Relaxed structures from a DFT study of one Sn atom on free-standing graphene with a divacancy whose 4 rim atoms each carry one H

They can include metastable forms and reference structures, such as a clean host or a free molecule. Learned potentials proposed many of the starting structures, and made any amorphous part.

A slab (C70H4Sn), relaxed in r2SCAN+rVV10:
75
Lattice="14.7285 0 0 -7.3642 12.7552 0 0 0 14" pbc="T T F"
H 13.75 0.101 5.835
H -6.74 11.93 5.822
C 5.531 8.095 5.974
C 4.294 8.809 5.978
C 6.76 8.78 5.999
C 4.273 10.216 6.009
C 6.745 10.19 5.994
C 5.501 10.909 6.001
C 5.546 6.69 6.073
C 3.07 8.119 6.076
C 8.002 8.112 6.126
C 3.074 10.957 6.142
C 4.317 5.998 6.159
C 6.781 5.994 6.15
C 3.086 6.709 6.16
C 8.009 6.702 6.172
C 1.851 8.841 6.155
C 1.849 10.259 6.182
C 7.945 10.93 6.227
C 5.543 12.317 6.241
C 5.562 3.884 6.32
C 8.017 3.876 6.327
C 4.33 4.596 6.302
C 6.789 4.583 6.255
C 9.248 4.583 6.35
C 1.865 6.02 6.302
C 9.24 5.999 6.287
C 0.632 6.731 6.319
C 10.457 6.718 6.336
C -4.279 8.141 6.347
C 0.624 8.142 6.255
C 9.223 8.847 6.284
C -0.602 8.852 6.322
C -0.606 10.272 6.348
C 0.625 10.973 6.295
C 0.64 12.386 6.348
C 3.1 12.382 6.303
C 6.78 0.343 6.402
C 9.239 0.336 6.365
C 11.696 0.325 6.398
C 6.79 1.762 6.394
C 9.252 1.751 6.41
C 5.567 2.475 6.418
C 8.021 2.464 6.374
C 10.474 3.877 6.449
C -3.044 6.015 6.396
C -0.591 6.03 6.415
C -1.82 6.733 6.387
C -1.827 8.15 6.363
C -3.06 8.86 6.393
C -5.516 10.262 6.378
C -1.83 10.981 6.442
C 10.486 2.451 6.485
C 3.112 3.912 6.469
C 1.882 4.622 6.469
C 11.693 4.6 6.462
C -3.071 10.278 6.469
C -1.813 12.398 6.459
C 4.333 0.362 6.575
C 11.716 1.737 6.574
C 4.34 1.778 6.554
C 3.128 2.511 6.646
C -1.804 3.905 6.582
C 0.66 3.935 6.647
C -0.581 4.619 6.556
C -4.304 10.986 6.556
C -4.264 12.427 6.738
C 12.943 2.494 6.751
C 1.929 1.83 6.933
C 0.671 2.557 6.936
C 1.978 0.448 7.046
C -0.552 1.91 7.058
H 14.194 0.892 7.382
H -6.277 12.708 7.365
Sn 6.495 11.174 8.178

A slab (C70H4Sn), relaxed in r2SCAN+rVV10:
75
Lattice="14.7285 0 0 -7.3642 12.7552 0 0 0 14" pbc="T T F"
H 13.642 0.111 5.141
H -6.726 11.871 5.145
C 7.977 10.858 5.507
C 5.413 12.337 5.504
C 6.742 10.217 5.591
C 5.476 10.947 5.59
C 11.659 0.329 5.902
C 6.738 8.828 5.874
C -5.546 10.262 5.905
C 4.275 10.25 5.873
C 5.512 8.13 6.006
C 7.971 8.134 6.001
C 4.283 8.839 6.005
C 9.194 8.847 6.04
C 3.058 10.971 5.999
C 3.063 12.386 6.038
C 5.522 6.725 6.15
C 7.978 6.718 6.13
C 3.062 8.145 6.149
C 1.828 10.269 6.129
C 9.205 0.345 6.171
C 9.216 1.762 6.192
C 11.691 1.757 6.17
C 10.457 2.466 6.204
C 6.753 6.014 6.176
C 9.204 6.014 6.21
C 10.43 6.73 6.226
C -4.305 8.145 6.173
C -3.083 8.863 6.194
C 1.83 8.856 6.176
C -3.094 10.29 6.208
C -4.325 11.004 6.174
C 0.605 10.979 6.21
C 0.612 12.399 6.226
C 6.752 0.353 6.298
C 6.761 1.767 6.316
C 7.99 2.471 6.257
C 5.531 3.898 6.337
C 7.986 3.892 6.255
C 10.442 3.885 6.277
C 6.759 4.601 6.259
C 9.21 4.597 6.251
C 11.662 4.601 6.331
C -3.071 6.024 6.296
C 4.298 6.028 6.254
C -1.851 6.739 6.315
C 0.609 6.739 6.336
C 3.07 6.737 6.254
C -1.857 8.156 6.257
C 0.604 8.155 6.259
C -0.623 8.863 6.256
C -0.625 10.275 6.253
C -1.857 10.986 6.28
C -1.847 12.401 6.334
C 5.533 2.481 6.386
C 3.085 3.918 6.45
C 1.849 4.631 6.449
C 4.308 4.614 6.351
C -0.619 6.033 6.385
C 1.841 6.039 6.35
C 4.294 0.348 6.455
C 4.31 1.78 6.486
C 3.103 2.514 6.545
C 12.888 2.471 6.467
C -1.847 3.893 6.452
C 0.625 3.944 6.543
C -0.615 4.623 6.483
C -4.305 12.398 6.471
H 14.164 0.756 6.643
H -6.428 12.644 6.649
C 1.87 0.392 6.744
C -0.597 1.816 6.741
C 1.875 1.811 6.671
C 0.63 2.53 6.669
Sn 0.867 1.512 8.859

A slab (C70H4Sn), relaxed in r2SCAN+rVV10:
75
Lattice="14.7285 0 0 -7.3642 12.7552 0 0 0 14" pbc="T T F"
H 13.689 0.159 5.589
H -6.708 11.935 5.588
C 6.737 10.217 5.797
C 5.479 10.944 5.797
C 7.966 10.883 5.836
C 5.441 12.341 5.836
C 5.496 8.104 6.008
C 4.269 8.812 6.007
C 6.726 8.811 5.958
C 4.266 10.231 5.957
C 6.733 5.983 6.143
C 5.501 6.693 6.101
C 7.959 6.691 6.141
C 3.045 8.111 6.1
C 7.956 8.112 6.075
C 1.814 8.823 6.141
C 1.813 10.239 6.138
C 3.046 10.947 6.073
C 9.186 0.318 6.246
C 11.65 0.305 6.151
C 6.734 4.57 6.221
C 4.276 5.989 6.172
C 9.185 5.987 6.224
C 3.048 6.699 6.172
C -4.32 8.115 6.247
C 0.589 8.117 6.22
C -0.638 8.83 6.25
C 9.178 8.823 6.171
C -5.562 10.243 6.151
C 0.591 10.948 6.221
C 3.051 12.361 6.169
C 6.73 0.323 6.313
C 6.738 1.736 6.326
C 9.2 1.736 6.257
C 7.969 2.441 6.273
C 10.438 2.445 6.299
C 5.504 3.864 6.293
C 7.964 3.864 6.251
C 10.422 3.859 6.319
C 4.282 4.575 6.279
C 9.188 4.569 6.261
C -3.087 5.991 6.315
C 1.819 5.997 6.278
C -1.867 6.704 6.327
C 0.593 6.7 6.292
C 10.414 6.701 6.257
C -1.872 8.123 6.273
C -3.098 8.836 6.258
C -0.638 10.243 6.259
C -3.104 10.263 6.299
C -1.871 10.956 6.318
C 0.595 12.37 6.255
C 11.682 1.738 6.386
C 5.502 2.445 6.39
C 3.057 3.875 6.408
C 1.827 4.586 6.408
C 11.645 4.568 6.368
C -0.634 5.988 6.39
C -4.337 10.987 6.386
C -1.868 12.37 6.366
C 4.273 0.312 6.551
C 4.283 1.749 6.552
C 3.059 2.477 6.597
C -1.868 3.857 6.551
C 0.614 3.889 6.597
C -0.628 4.585 6.552
C 12.859 2.447 6.702
C -4.312 12.361 6.702
C 1.841 1.808 6.893
C 0.643 2.499 6.893
C 1.934 0.391 7.373
C -0.63 1.872 7.374
Sn 7.223 12.512 8.019
H 2.323 0.481 8.411
H -0.746 2.253 8.412

A slab (C70H4Sn), relaxed in r2SCAN+rVV10:
75
Lattice="14.7285 0 0 -7.3642 12.7552 0 0 0 14" pbc="T T F"
Sn -0.003 0.019 5.806
C 4.296 4.626 6.421
C 4.286 6.037 6.372
C 1.826 6.052 6.416
C 3.053 6.748 6.369
C 5.513 6.733 6.436
C 3.043 8.159 6.427
C 3.07 3.936 6.515
C 5.522 3.911 6.485
C 1.841 4.645 6.513
C 6.749 4.614 6.507
C 6.744 6.028 6.499
C 0.594 6.756 6.479
C 5.497 8.139 6.541
C 0.588 8.171 6.497
C 4.268 8.848 6.535
C 1.816 8.873 6.484
C 6.749 1.784 6.628
C 5.522 2.494 6.584
C 7.978 3.904 6.606
C -0.633 6.048 6.581
C 9.199 6.028 6.645
C 7.97 6.736 6.606
C -1.862 6.756 6.632
C -0.64 8.88 6.601
C 1.816 10.289 6.586
C 0.588 11 6.628
C 6.736 0.369 6.672
C 9.197 0.363 6.744
C 4.298 1.798 6.707
C 3.084 2.538 6.718
C 7.981 2.489 6.652
C 0.624 3.957 6.714
C -0.624 4.639 6.701
C 9.204 4.608 6.66
C 11.654 4.618 6.747
C -3.081 6.037 6.681
C 10.418 6.747 6.689
C 7.961 8.144 6.735
C -1.867 8.175 6.657
C 4.254 10.246 6.738
C -0.644 10.294 6.652
C 3.04 10.985 6.714
C -1.86 12.42 6.746
C 0.601 12.414 6.672
C 4.281 0.379 6.833
C 9.209 1.781 6.765
C -1.845 3.915 6.828
C 10.432 3.899 6.769
C -4.316 8.165 6.764
C 6.714 8.826 6.751
C -3.094 8.884 6.778
C -1.872 11.002 6.77
C 3.056 12.404 6.835
C 10.44 2.482 6.873
C 9.182 8.867 6.857
C -3.102 10.301 6.884
C 11.638 0.338 7.116
C 11.668 1.774 7.089
C 1.891 1.89 7.06
C 12.896 2.515 7.105
C 0.658 2.601 7.056
C 6.679 10.182 7.095
C -5.559 10.268 7.134
C 5.445 10.895 7.089
C -4.33 11.011 7.104
C -4.301 12.446 7.116
C 1.901 0.495 7.363
C -0.555 1.91 7.353
C 7.894 10.868 7.387
C 5.43 12.29 7.377
H 1.272 0.218 8.194
H -0.482 1.228 8.186
H 7.822 11.58 8.192
H 6.079 12.587 8.183

A slab (C70H4Sn), relaxed in r2SCAN+rVV10:
75
Lattice="14.7285 0 0 -7.3642 12.7552 0 0 0 14" pbc="T T F"
H 1.32 0.239 5.798
H -0.452 1.26 5.796
H 7.854 11.619 5.839
H 6.134 12.611 5.838
C 7.912 10.832 6.565
C 5.424 12.268 6.565
C 1.892 0.472 6.687
C -0.538 1.877 6.681
C 11.647 0.319 6.843
C -5.549 10.246 6.845
C 6.694 10.163 6.837
C 5.453 10.879 6.838
C 11.68 1.758 6.898
C 12.905 2.495 6.909
C -4.319 10.995 6.903
C -4.294 12.424 6.916
C 1.898 1.873 6.999
C 0.671 2.582 6.996
C 10.451 2.465 7.115
C 9.192 8.846 7.125
C -3.093 10.284 7.12
C 3.064 12.385 7.125
C 9.206 0.345 7.23
C 4.288 0.359 7.189
C 9.218 1.763 7.218
C -1.835 3.895 7.182
C 10.442 3.88 7.228
C -4.306 8.146 7.23
C 7.971 8.126 7.235
C 6.724 8.808 7.197
C -3.084 8.866 7.22
C 4.265 10.229 7.197
C -1.862 10.984 7.234
C 3.051 10.967 7.236
C 6.746 0.351 7.325
C 4.308 1.781 7.319
C 3.095 2.521 7.321
C 7.992 2.47 7.34
C 0.634 3.942 7.317
C -0.613 4.622 7.314
C 9.214 4.59 7.334
C 11.664 4.599 7.255
C -3.07 6.019 7.321
C 9.209 6.01 7.347
C 10.429 6.729 7.307
C -1.858 8.157 7.341
C -0.633 10.275 7.339
C -1.851 12.402 7.261
C 0.611 12.397 7.31
C 6.76 1.765 7.372
C 5.532 2.476 7.427
C 7.988 3.887 7.388
C -0.623 6.03 7.424
C -1.853 6.738 7.369
C 7.98 6.717 7.374
C 5.507 8.122 7.409
C 4.279 8.831 7.409
C -0.63 8.863 7.39
C 1.826 10.271 7.377
C 0.599 10.981 7.35
C 3.081 3.92 7.509
C 5.532 3.894 7.519
C 1.852 4.63 7.508
C 6.76 4.597 7.486
C 6.755 6.011 7.481
C 0.605 6.739 7.518
C 5.523 6.718 7.534
C 3.055 8.143 7.534
C 0.599 8.154 7.488
C 1.827 8.856 7.483
C 4.309 4.61 7.584
C 1.837 6.038 7.583
C 4.298 6.023 7.611
C 3.065 6.734 7.611
Sn 0.044 0.073 8.204
